Relaxed structures from a DFT study of Ga on Si's site at the 30° Shockley partial in Si (Fd-3m)

They can include metastable forms and reference structures, such as a clean host or a free molecule. Learned potentials proposed many of the starting structures, and made any amorphous part.

The defect in the dipole's cell (GaSi575, charge -1), relaxed in r2SCAN:
576
Lattice="20.5541 -18.8822 0.9265 19.5229 18.8822 -0.7957 0 0 15.3992" pbc="T T T"
Si 11.994 9.021 -0.315
Si 27.567 9.824 -0.265
Si 16.499 5.888 -0.151
Si 25.382 6.671 -0.177
Si 25.362 9.02 -0.185
Si 14.232 9.811 -0.201
Si 14.256 12.18 -0.183
Si 16.551 3.532 -0.086
Si 23.227 3.53 -0.074
Si 23.172 5.882 -0.126
Si 18.725 6.668 -0.123
Si 18.706 9.025 -0.138
Si 20.93 9.807 -0.134
Si 20.939 12.163 -0.104
Si 23.159 12.949 -0.131
Si 16.5 12.953 -0.112
Si 23.195 15.306 -0.064
Si 21.019 2.74 -0.048
Si 16.571 15.312 -0.033
Si 18.81 16.105 -0.01
Si 12.38 -0.412 0.14
Si 18.915 -0.399 0.08
Si 14.552 0.388 0.066
Si 21.119 0.386 0.059
Si 12.422 -2.78 0.265
Si 25.745 -2.748 0.251
Si 28.092 -6.653 0.397
Si 10.289 -6.036 0.435
Si 10.284 -3.728 0.436
Si 30.316 -3.43 0.439
Si 30.328 -5.826 0.493
Si 8.048 -6.727 0.555
Si 5.879 -2.773 0.672
Si 32.598 -2.719 0.822
Si 5.953 -0.392 0.85
Si 3.788 0.41 0.942
Si 39.554 -0.408 1.071
Si 37.363 0.397 1.122
Si 4.065 2.765 1.163
Si 6.333 3.532 1.243
Si 32.823 -0.377 1.279
Si 6.378 5.897 1.318
Si 33.115 3.608 1.435
Si 33.133 5.946 1.481
Si 8.627 6.651 1.517
Si 30.905 2.872 1.65
Si 28.7 6.717 1.608
Si 28.688 9.054 1.631
Si 10.878 9.845 1.577
Si 9.186 -0.625 1.716
Si 10.95 2.693 1.68
Si 13.137 5.876 1.682
Si 26.503 5.9 1.739
Si 15.356 9.031 1.738
Si 24.253 9.8 1.75
Si 13.175 3.513 1.763
Si 26.546 3.549 1.788
Si 19.842 5.881 1.81
Si 15.367 6.668 1.759
Si 22.059 6.664 1.8
Si 22.037 9.017 1.788
Si 17.589 9.81 1.785
Si 24.254 12.149 1.776
Si 17.606 12.169 1.815
Si 19.837 12.953 1.832
Si 28.828 -0.378 1.936
Si 24.479 0.391 1.935
Si 17.68 2.743 1.862
Si 24.349 2.745 1.851
Si 19.897 3.526 1.866
Si 19.893 15.31 1.906
Si 22.117 16.107 1.887
Si 15.597 -0.402 2.04
Si 22.273 -0.4 1.975
Si 11.247 0.367 2.037
Si 17.801 0.39 2.002
Si 17.965 -16.116 2.097
Si 20.19 -15.319 2.08
Si 20.173 -3.535 2.114
Si 15.724 -2.756 2.126
Si 22.388 -2.753 2.119
Si 20.241 -12.962 2.151
Si 15.822 -12.158 2.205
Si 22.47 -12.177 2.167
Si 15.822 -9.81 2.23
Si 22.489 -9.817 2.196
Si 18.038 -9.027 2.192
Si 24.721 -9.037 2.242
Si 18.016 -6.674 2.179
Si 24.712 -6.674 2.22
Si 13.57 -5.907 2.242
Si 20.233 -5.89 2.168
Si 13.526 -3.554 2.191
Si 26.903 -3.521 2.214
Si 11.388 -9.066 2.349
Si 26.944 -5.886 2.297
Si 9.171 -2.885 2.327
Si 29.132 -2.706 2.302
Si 30.891 0.612 2.26
Si 29.202 -9.847 2.4
Si 11.375 -6.729 2.371
Si 31.448 -6.653 2.456
Si 6.943 -5.957 2.5
Si 6.963 -3.618 2.546
Si 33.699 -5.902 2.661
Si 33.74 -3.536 2.736
Si 7.258 0.366 2.697
Si 36.012 -2.775 2.819
Si 2.718 -0.406 2.861
Si 0.528 0.399 2.915
Si 36.289 -0.419 3.04
Si 34.123 0.38 3.131
Si 7.478 2.707 3.151
Si 34.198 2.761 3.309
Si 32.027 6.715 3.425
Si 9.748 3.435 3.536
Si 29.792 3.715 3.542
Si 9.753 5.827 3.477
Si 29.787 6.024 3.544
Si 11.991 9.033 3.532
Si 11.989 6.65 3.578
Si 27.582 9.81 3.585
Si 14.319 2.732 3.727
Si 27.651 2.77 3.712
Si 16.495 5.883 3.7
Si 23.181 5.883 3.722
Si 18.721 6.665 3.727
Si 25.391 6.679 3.671
Si 18.706 9.023 3.712
Si 25.367 9.027 3.665
Si 14.23 9.817 3.651
Si 20.931 9.807 3.716
Si 14.249 12.187 3.677
Si 20.946 12.164 3.744
Si 16.493 12.955 3.743
Si 23.169 12.951 3.717
Si 27.697 0.401 3.834
Si 21.025 2.742 3.8
Si 16.544 3.525 3.766
Si 23.233 3.529 3.774
Si 16.546 15.316 3.821
Si 23.221 15.309 3.781
Si 18.788 16.106 3.842
Si 18.955 -0.396 3.918
Si 25.524 -0.398 3.909
Si 14.44 0.383 3.948
Si 21.159 0.389 3.896
Si 21.276 -16.115 3.997
Si 16.882 -15.316 4.046
Si 23.518 -15.32 4.022
Si 19.05 -2.75 4.026
Si 12.226 -0.43 4.047
Si 16.917 -12.959 4.112
Si 23.577 -12.96 4.095
Si 19.137 -12.172 4.085
Si 19.147 -9.815 4.114
Si 21.37 -9.032 4.118
Si 21.352 -6.675 4.102
Si 16.902 -5.893 4.105
Si 23.578 -5.896 4.13
Si 16.844 -3.541 4.052
Si 23.524 -3.539 4.063
Si 12.415 -2.776 4.123
Si 25.745 -2.746 4.102
Si 25.819 -12.184 4.161
Si 12.508 -9.836 4.245
Si 25.846 -9.816 4.182
Si 14.713 -9.03 4.164
Si 14.693 -6.682 4.156
Si 28.086 -9.035 4.299
Si 28.094 -6.654 4.25
Si 10.245 -5.916 4.293
Si 30.334 -5.837 4.349
Si 10.225 -3.555 4.3
Si 30.34 -3.448 4.285
Si 8.046 -6.726 4.407
Si 5.922 -2.792 4.514
Si 6.134 -0.429 4.636
Si 32.628 -2.737 4.663
Si 3.927 0.393 4.745
Si 30.933 0.609 4.716
Si 32.984 -0.405 5.03
Si 39.492 -0.407 4.959
Si 37.298 0.394 5.025
Si 4.084 2.757 5.003
Si 6.347 3.522 5.077
Si 6.386 5.89 5.16
Si 33.132 3.61 5.256
Si 33.139 5.947 5.325
Si 30.931 2.862 5.373
Si 8.632 6.649 5.363
Si 10.876 9.846 5.431
Si 10.922 2.679 5.544
Si 13.128 5.864 5.531
Si 28.697 6.721 5.507
Si 28.688 9.057 5.505
Si 13.16 3.498 5.614
Si 26.539 3.553 5.633
Si 26.497 5.903 5.592
Si 15.361 6.661 5.608
Si 22.061 6.664 5.647
Si 15.354 9.025 5.586
Si 22.037 9.016 5.637
Si 17.589 9.805 5.633
Si 24.252 9.798 5.601
Si 24.25 12.146 5.631
Si 28.982 -0.358 5.689
Si 17.684 2.745 5.709
Si 24.343 2.746 5.707
Si 19.9 3.527 5.714
Si 19.844 5.882 5.658
Si 17.61 12.165 5.661
Si 19.841 12.952 5.677
Si 19.901 15.309 5.743
Si 22.127 16.107 5.723
Si 15.632 -0.402 5.846
Si 17.828 0.392 5.824
Si 24.442 0.392 5.83
Si 20.181 -15.319 5.936
Si 22.246 -0.401 5.852
Si 17.953 -16.118 5.957
Si 20.236 -12.961 6.004
Si 22.466 -12.172 6.02
Si 22.489 -9.812 6.047
Si 18.038 -9.026 6.044
Si 18.014 -6.674 6.033
Si 20.231 -5.891 6.021
Si 13.533 -3.558 6.041
Si 20.17 -3.537 5.962
Si 15.729 -2.756 5.97
Si 22.384 -2.755 5.966
Si 11.09 0.348 5.987
Si 15.825 -12.156 6.05
Si 15.823 -9.808 6.08
Si 24.723 -9.031 6.095
Si 24.718 -6.667 6.071
Si 13.576 -5.91 6.085
Si 26.953 -5.875 6.147
Si 26.918 -3.506 6.062
Si 29.159 -2.692 6.131
Si 11.388 -9.069 6.174
Si 11.379 -6.732 6.172
Si 29.203 -9.849 6.251
Si 31.441 -6.651 6.323
Si 9.145 -2.874 6.307
Si 6.937 -5.96 6.355
Si 6.945 -3.623 6.426
Si 33.689 -5.895 6.524
Si 33.725 -3.526 6.615
Si 35.992 -2.767 6.682
Si 2.78 -0.405 6.657
Si 0.587 0.398 6.723
Si 7.092 0.394 6.651
Si 36.15 -0.402 6.937
Si 9.142 -0.622 6.962
Si 33.94 0.416 7.049
Si 7.448 2.724 7.021
Si 34.156 2.779 7.168
Si 9.746 5.83 7.33
Si 32.03 6.715 7.272
Si 9.733 3.442 7.392
Si 29.851 3.542 7.381
Si 29.831 5.903 7.386
Si 11.987 6.643 7.424
Si 11.995 9.019 7.376
Si 27.567 9.824 7.435
Si 27.655 2.773 7.549
Si 16.499 5.888 7.549
Si 25.382 6.671 7.524
Si 25.362 9.02 7.516
Si 14.232 9.812 7.498
Si 14.254 12.182 7.526
Si 27.845 0.433 7.625
Si 14.331 2.735 7.574
Si 16.551 3.532 7.614
Si 23.227 3.53 7.626
Si 23.172 5.882 7.574
Si 18.725 6.668 7.577
Si 18.705 9.025 7.563
Si 20.93 9.807 7.566
Si 20.939 12.163 7.596
Si 23.159 12.949 7.569
Si 16.499 12.953 7.585
Si 23.195 15.306 7.635
Si 25.635 -0.395 7.725
Si 21.019 2.74 7.652
Si 16.57 15.313 7.657
Si 18.809 16.105 7.68
Si 21.289 -16.115 7.84
Si 12.38 -0.412 7.84
Si 18.915 -0.399 7.78
Si 14.552 0.388 7.767
Si 21.12 0.386 7.759
Si 16.859 -15.32 7.901
Si 23.529 -15.323 7.862
Si 23.582 -12.963 7.939
Si 19.13 -12.175 7.937
Si 16.84 -3.538 7.904
Si 23.524 -3.534 7.905
Si 19.048 -2.752 7.878
Si 25.746 -2.747 7.946
Si 16.908 -12.962 7.964
Si 25.825 -12.191 8.005
Si 19.146 -9.817 7.964
Si 25.848 -9.821 8.03
Si 14.708 -9.035 8.015
Si 21.37 -9.032 7.969
Si 14.683 -6.685 8.008
Si 21.357 -6.674 7.952
Si 16.894 -5.893 7.957
Si 23.583 -5.892 7.98
Si 12.422 -2.78 7.966
Si 12.494 -9.821 8.095
Si 28.086 -9.036 8.149
Si 28.091 -6.654 8.105
Si 10.289 -6.036 8.136
Si 10.284 -3.728 8.136
Si 30.31 -3.43 8.144
Si 30.325 -5.826 8.213
Si 8.048 -6.727 8.256
Si 5.879 -2.773 8.371
Si 32.592 -2.722 8.546
Si 5.952 -0.392 8.549
Si 3.788 0.409 8.641
Si 39.552 -0.408 8.767
Si 37.361 0.396 8.822
Si 4.064 2.764 8.863
Si 6.332 3.531 8.942
Si 32.817 -0.378 8.99
Si 6.377 5.895 9.018
Si 33.112 3.607 9.134
Si 33.132 5.945 9.179
Si 8.626 6.649 9.216
Si 28.701 6.715 9.309
Si 28.688 9.053 9.331
Si 10.883 9.833 9.268
Si 9.186 -0.625 9.417
Si 10.95 2.693 9.38
Si 30.905 2.866 9.353
Si 13.136 5.878 9.379
Si 26.505 5.895 9.437
Si 15.355 9.032 9.437
Si 13.174 3.515 9.461
Si 26.55 3.543 9.487
Si 19.842 5.881 9.51
Si 15.367 6.669 9.458
Si 22.06 6.664 9.5
Si 22.037 9.017 9.488
Si 17.588 9.811 9.484
Si 24.253 9.799 9.45
Si 24.254 12.148 9.476
Si 17.605 12.171 9.515
Si 19.836 12.953 9.53
Si 28.817 -0.376 9.62
Si 24.482 0.389 9.637
Si 17.68 2.743 9.562
Si 24.351 2.743 9.55
Si 19.898 3.526 9.567
Si 19.889 15.311 9.602
Si 22.114 16.107 9.584
Si 15.597 -0.401 9.741
Si 22.276 -0.401 9.674
Si 11.246 0.367 9.736
Si 17.802 0.39 9.702
Si 17.963 -16.117 9.796
Si 20.189 -15.32 9.779
Si 20.18 -3.535 9.811
Si 15.725 -2.755 9.827
Si 22.397 -2.754 9.816
Si 20.24 -12.963 9.85
Si 15.821 -12.159 9.905
Si 22.469 -12.178 9.867
Si 15.823 -9.81 9.929
Si 22.489 -9.817 9.896
Si 18.039 -9.027 9.892
Si 24.721 -9.037 9.944
Si 18.018 -6.674 9.879
Si 24.717 -6.673 9.921
Si 13.571 -5.907 9.942
Si 20.235 -5.89 9.869
Si 13.527 -3.554 9.892
Si 26.903 -3.513 9.899
Si 11.388 -9.067 10.049
Si 26.947 -5.881 10.005
Si 9.17 -2.885 10.028
Si 29.11 -2.684 9.987
Si 30.881 0.606 9.967
Si 29.203 -9.851 10.103
Si 11.376 -6.729 10.071
Si 31.446 -6.675 10.17
Si 6.943 -5.957 10.2
Si 6.962 -3.618 10.246
Si 33.692 -5.898 10.366
Si 7.256 0.366 10.397
Si 33.755 -3.53 10.457
Si 36.021 -2.778 10.51
Si 2.716 -0.406 10.56
Si 0.525 0.397 10.613
Si 36.29 -0.421 10.739
Si 34.127 0.388 10.833
Si 7.477 2.707 10.851
Si 34.199 2.765 11.007
Si 32.027 6.714 11.124
Si 9.748 3.434 11.235
Si 29.792 3.712 11.244
Si 9.753 5.826 11.176
Si 29.788 6.021 11.244
Si 11.991 9.03 11.232
Si 11.989 6.649 11.277
Si 27.582 9.809 11.284
Si 14.318 2.735 11.427
Si 27.653 2.764 11.414
Si 16.493 5.884 11.399
Si 23.182 5.881 11.422
Si 18.72 6.666 11.427
Si 25.393 6.674 11.37
Si 18.704 9.024 11.411
Si 25.368 9.023 11.364
Si 14.229 9.817 11.351
Si 20.929 9.808 11.415
Si 14.248 12.186 11.377
Si 20.944 12.165 11.443
Si 16.492 12.956 11.443
Si 23.167 12.951 11.417
Si 27.705 0.397 11.536
Si 21.028 2.741 11.5
Si 16.544 3.526 11.466
Si 23.236 3.527 11.474
Si 16.548 15.317 11.52
Si 23.216 15.309 11.48
Si 18.789 16.105 11.542
Si 18.958 -0.396 11.618
Si 25.53 -0.4 11.61
Si 14.439 0.385 11.648
Si 21.163 0.388 11.597
Si 21.274 -16.117 11.696
Si 16.882 -15.314 11.745
Si 23.515 -15.324 11.721
Si 19.057 -2.75 11.725
Si 12.226 -0.43 11.746
Si 16.918 -12.958 11.811
Si 23.573 -12.966 11.795
Si 19.137 -12.171 11.785
Si 19.148 -9.815 11.813
Si 21.371 -9.032 11.817
Si 21.355 -6.675 11.802
Si 16.904 -5.893 11.804
Si 23.58 -5.895 11.83
Si 16.849 -3.54 11.751
Si 23.532 -3.538 11.764
Si 12.415 -2.776 11.822
Si 25.754 -2.748 11.801
Si 25.814 -12.192 11.86
Si 12.509 -9.837 11.944
Si 25.841 -9.827 11.881
Si 14.714 -9.03 11.864
Si 14.694 -6.681 11.855
Si 28.076 -9.044 11.998
Si 28.105 -6.671 11.951
Si 10.245 -5.916 11.992
Si 30.334 -5.861 12.047
Si 10.225 -3.555 12
Ga 30.353 -3.445 11.97
Si 8.046 -6.727 12.107
Si 5.919 -2.792 12.214
Si 6.132 -0.43 12.336
Si 32.652 -2.725 12.378
Si 3.924 0.391 12.445
Si 30.938 0.595 12.424
Si 33.004 -0.403 12.733
Si 39.492 -0.408 12.659
Si 37.299 0.394 12.724
Si 4.083 2.756 12.702
Si 6.346 3.52 12.776
Si 6.385 5.888 12.859
Si 33.131 3.609 12.955
Si 33.139 5.946 13.025
Si 30.932 2.852 13.071
Si 8.631 6.648 13.063
Si 10.88 9.837 13.138
Si 10.922 2.68 13.244
Si 13.126 5.868 13.233
Si 28.697 6.72 13.207
Si 28.688 9.056 13.205
Si 13.159 3.5 13.315
Si 26.543 3.547 13.337
Si 26.499 5.899 13.293
Si 15.36 6.662 13.309
Si 22.062 6.663 13.345
Si 15.353 9.025 13.285
Si 22.036 9.016 13.336
Si 17.588 9.806 13.333
Si 24.252 9.797 13.299
Si 24.249 12.145 13.33
Si 28.982 -0.368 13.399
Si 17.685 2.745 13.408
Si 24.346 2.744 13.408
Si 19.901 3.527 13.413
Si 19.844 5.882 13.357
Si 17.609 12.166 13.36
Si 19.84 12.952 13.377
Si 19.897 15.31 13.446
Si 22.124 16.107 13.425
Si 15.633 -0.402 13.545
Si 17.828 0.392 13.522
Si 24.447 0.389 13.53
Si 20.181 -15.319 13.636
Si 22.25 -0.402 13.554
Si 17.953 -16.118 13.656
Si 20.236 -12.961 13.704
Si 15.826 -12.156 13.75
Si 22.465 -12.173 13.72
Si 22.489 -9.813 13.746
Si 18.039 -9.026 13.743
Si 18.016 -6.673 13.732
Si 20.232 -5.891 13.72
Si 13.534 -3.558 13.74
Si 20.176 -3.536 13.663
Si 15.731 -2.756 13.668
Si 22.392 -2.755 13.668
Si 11.089 0.348 13.686
Si 15.824 -9.808 13.779
Si 24.723 -9.031 13.793
Si 24.724 -6.666 13.769
Si 13.576 -5.91 13.784
Si 26.958 -5.87 13.838
Si 26.92 -3.498 13.774
Si 29.143 -2.687 13.848
Si 29.203 -9.852 13.949
Si 11.388 -9.07 13.873
Si 11.379 -6.733 13.872
Si 31.441 -6.67 14.006
Si 9.144 -2.874 14.006
Si 6.936 -5.96 14.054
Si 6.944 -3.623 14.125
Si 33.685 -5.894 14.22
Si 33.751 -3.522 14.301
Si 36.006 -2.77 14.392
Si 2.779 -0.405 14.357
Si 0.586 0.398 14.423
Si 7.091 0.394 14.351
Si 36.155 -0.402 14.639
Si 9.142 -0.622 14.66
Si 33.95 0.428 14.743
Si 7.448 2.724 14.721
Si 34.161 2.786 14.868
Si 9.746 5.83 15.031
Si 32.03 6.715 14.972
Si 9.733 3.442 15.092
Si 29.85 3.541 15.076
Si 29.831 5.902 15.086
Si 11.986 6.645 15.132
Si 27.85 0.428 15.326
Si 14.331 2.735 15.273
Si 27.656 2.77 15.26
Si 25.639 -0.396 15.429
Si 21.289 -16.115 15.54
Si 16.863 -15.316 15.601
Si 23.529 -15.322 15.562
Si 23.583 -12.963 15.638
Si 19.132 -12.173 15.637
Si 16.84 -3.539 15.603
Si 23.523 -3.533 15.617
Si 19.048 -2.752 15.577
Si 16.91 -12.959 15.663
Si 25.825 -12.19 15.704
Si 19.147 -9.816 15.664
Si 25.848 -9.82 15.728
Si 14.708 -9.035 15.715
Si 21.371 -9.031 15.668
Si 14.683 -6.685 15.708
Si 21.358 -6.673 15.651
Si 16.894 -5.893 15.656
Si 23.584 -5.891 15.677
Si 12.494 -9.821 15.794
Si 28.087 -9.035 15.845
